Relaxed surfaces of ZrAlGa2 (P-3m1)

Miller indices refer to the conventional cell with roughly a = 5.8 Å, c = 7.1 Å. A slab's termination, or an adsorbate's site, needn't be the most stable one. Unless it was free, the lattice is the bulk crystal's, which may come from another functional.

A (0001) slab (6 Al, 12 Ga and 6 Zr atoms), relaxed in r2SCAN:
24
Lattice="5.7825 0 0 -2.8912 5.0078 0 0 0 26.8746" pbc="T T F"
Ga 0 1.677 7.358
Ga -1.439 4.169 7.358
Ga 1.439 4.169 7.358
Zr 2.891 1.669 7.65
Al -1.418 2.52 9.861
Al 1.418 2.52 9.861
Al 0 4.976 9.861
Zr 0 0 10.014
Ga 1.459 0.842 12.246
Ga 4.324 0.842 12.246
Ga 2.891 3.324 12.246
Zr 0 3.339 12.296
Ga 0 1.684 14.629
Zr 2.891 1.669 14.579
Ga -1.433 4.166 14.629
Ga 1.433 4.166 14.629
Zr 0 0 16.861
Al 2.891 0.032 17.013
Al 1.473 2.488 17.013
Al 4.309 2.488 17.013
Zr 0 3.339 19.225
Ga 1.453 0.839 19.517
Ga 4.33 0.839 19.517
Ga 2.891 3.33 19.517

A (20-21) slab (15 Al, 30 Ga and 15 Zr atoms), relaxed in r2SCAN:
60
Lattice="5.7825 0 0 2.8912 14.9866 0 0 0 24.4887" pbc="T T F"
Ga 2.89 3.34 7.229
Ga 1.444 0.803 7.26
Ga 4.336 0.804 7.262
Al 1.433 5.802 7.346
Al 4.349 5.801 7.346
Ga 5.782 8.266 7.272
Ga 7.234 10.85 7.308
Ga 4.329 10.85 7.308
Al 2.89 13.308 7.394
Zr 5.782 13.329 7.646
Zr 5.782 3.264 7.654
Zr 2.891 8.345 7.689
Ga 4.387 7.434 9.824
Ga 7.177 7.435 9.824
Ga 2.891 10.081 9.822
Ga 5.782 14.983 9.841
Ga 1.477 2.488 9.857
Ga 4.306 2.489 9.858
Zr 2.891 4.987 9.935
Al 5.782 4.997 9.865
Zr 5.782 9.931 9.944
Al 4.32 12.462 9.859
Al 7.244 12.462 9.859
Zr 5.782 0.018 9.979
Zr 2.892 1.613 12.227
Ga 5.783 1.696 12.246
Al 1.446 4.147 12.244
Al 4.337 4.147 12.244
Ga 2.891 6.597 12.243
Zr 2.891 11.64 12.244
Al 5.782 11.64 12.244
Ga 4.345 14.117 12.236
Ga 7.221 14.117 12.236
Zr 5.782 6.68 12.262
Ga 4.344 9.162 12.253
Ga 7.22 9.162 12.253
Zr 2.892 8.275 14.51
Zr 5.783 13.348 14.545
Al 2.892 3.296 14.624
Zr 5.783 3.306 14.554
Ga 1.415 5.805 14.632
Ga 4.367 5.804 14.631
Ga 5.783 8.296 14.648
Al 4.321 10.818 14.63
Al 7.245 10.818 14.629
Ga 1.497 0.859 14.665
Ga 4.286 0.859 14.665
Ga 2.892 13.199 14.667
Zr 2.892 5.029 16.835
Zr 5.783 9.951 16.842
Zr 2.892 14.935 16.799
Al 1.459 2.492 17.143
Al 4.325 2.492 17.143
Al 2.892 9.972 17.095
Ga 2.892 0.028 17.217
Ga 1.447 7.49 17.229
Ga 4.338 7.489 17.227
Ga 4.331 12.43 17.181
Ga 7.236 12.429 17.181
Ga 5.784 4.953 17.26

A (10-11) slab (18 Al, 36 Ga and 18 Zr atoms), relaxed in r2SCAN:
72
Lattice="5.7825 0 0 0 17.3156 0 0 0 27.2552" pbc="T T F"
Al 1.392 16.009 7.551
Al 4.39 16.009 7.551
Ga 0 1.044 7.904
Ga 2.891 9.751 7.957
Zr 2.891 1.018 8.409
Zr 0 9.721 8.364
Ga 1.434 3.443 8.68
Ga 4.349 3.443 8.68
Ga 1.458 12.072 8.723
Ga 4.324 12.072 8.723
Al 0 14.348 9.281
Al 2.891 5.674 9.394
Zr 2.891 14.432 9.606
Zr 0 5.696 9.678
Ga 1.538 8.069 9.962
Ga 4.244 8.069 9.962
Ga 1.377 16.812 10.194
Ga 4.406 16.812 10.194
Ga 2.891 2.04 10.92
Zr 2.891 10.478 10.948
Ga 0 10.619 10.903
Zr 0 1.857 10.983
Al 1.445 12.945 11.531
Al 4.338 12.945 11.531
Al 1.447 4.306 11.599
Al 4.335 4.306 11.599
Ga 0 6.704 12.242
Zr 2.891 6.759 12.288
Ga 2.891 15.335 12.257
Zr 0 15.385 12.288
Ga 1.431 0.482 12.999
Ga 4.352 0.482 12.999
Ga 1.445 9.113 12.953
Ga 4.338 9.113 12.953
Zr 2.891 2.868 13.648
Zr 0 11.519 13.607
Al 2.891 11.519 13.595
Al 0 2.868 13.66
Ga 1.447 5.274 14.302
Ga 4.336 5.274 14.302
Ga 1.46 13.905 14.256
Ga 4.322 13.905 14.256
Zr 0 7.628 14.967
Ga 2.891 7.683 15.013
Zr 2.891 16.318 14.967
Ga 0 16.368 14.998
Al 1.447 1.442 15.724
Al 4.336 1.442 15.724
Al 1.444 10.081 15.656
Al 4.339 10.081 15.656
Zr 0 3.909 16.308
Ga 0 12.347 16.335
Zr 2.891 12.53 16.273
Ga 2.891 3.769 16.352
Ga 1.515 14.891 17.062
Ga 4.268 14.891 17.062
Ga 1.353 6.318 17.293
Ga 4.429 6.318 17.293
Zr 2.891 8.691 17.577
Zr 0 17.271 17.65
Al 0 8.713 17.861
Al 2.891 0.039 17.975
Ga 1.433 2.315 18.532
Ga 4.349 2.315 18.532
Ga 1.458 10.945 18.575
Ga 4.325 10.945 18.575
Zr 0 13.369 18.846
Zr 2.891 4.667 18.891
Ga 0 4.636 19.298
Ga 2.891 13.343 19.351
Al 1.499 15.694 19.705
Al 4.283 15.694 19.705
